Relaxed surfaces of HfCoBi (F-43m)

Miller indices refer to the conventional cell with roughly a = 6.2 Å. A slab's termination, or an adsorbate's site, needn't be the most stable one. Unless it was free, the lattice is the bulk crystal's, which may come from another functional.

A (100) slab with O added as an adsorbate (6 Bi, 6 Co, 6 Hf and 1 O atoms), relaxed in r2SCAN with the first 11 atoms held:
19
Lattice="6.1504 0 0 0 6.1504 0 0 0 24.2256" pbc="T T F"
Co 1.538 4.613 6.578
Bi 3.244 0.165 7.571
Bi 5.982 2.91 7.571
Hf 2.914 3.232 7.919
Hf 0.162 5.994 7.919
Co 1.538 1.538 9.353
Co 4.613 4.613 9.351
Hf 3.051 0 10.863
Bi 6.125 0 10.863
Hf 0.024 3.075 10.863
Bi 3.101 3.075 10.863
Co 4.582 1.549 12.39
Co 1.551 4.581 12.387
Hf 3.053 3.056 13.898
Bi 6.112 3.096 13.97
Bi 3.101 6.114 13.97
Hf 6.079 6.074 14.039
Co 1.524 1.523 15.198
O 0.296 0.291 15.847

A (100) slab (6 Bi, 6 Co and 6 Hf atoms), relaxed in r2SCAN with the first 11 atoms held:
18
Lattice="6.1504 0 0 0 6.1504 0 0 0 24.2256" pbc="T T F"
Co 1.538 4.613 6.578
Bi 3.244 0.165 7.571
Bi 5.982 2.91 7.571
Hf 2.914 3.232 7.919
Hf 0.162 5.994 7.919
Co 1.538 1.538 9.353
Co 4.613 4.613 9.351
Hf 3.051 0 10.863
Bi 6.125 0 10.863
Hf 0.024 3.075 10.863
Bi 3.101 3.075 10.863
Co 4.611 1.536 12.375
Co 1.536 4.611 12.372
Hf 0.158 0.153 13.807
Hf 2.912 2.916 13.807
Bi 5.98 3.238 14.155
Bi 3.241 5.984 14.155
Co 1.534 1.535 15.149
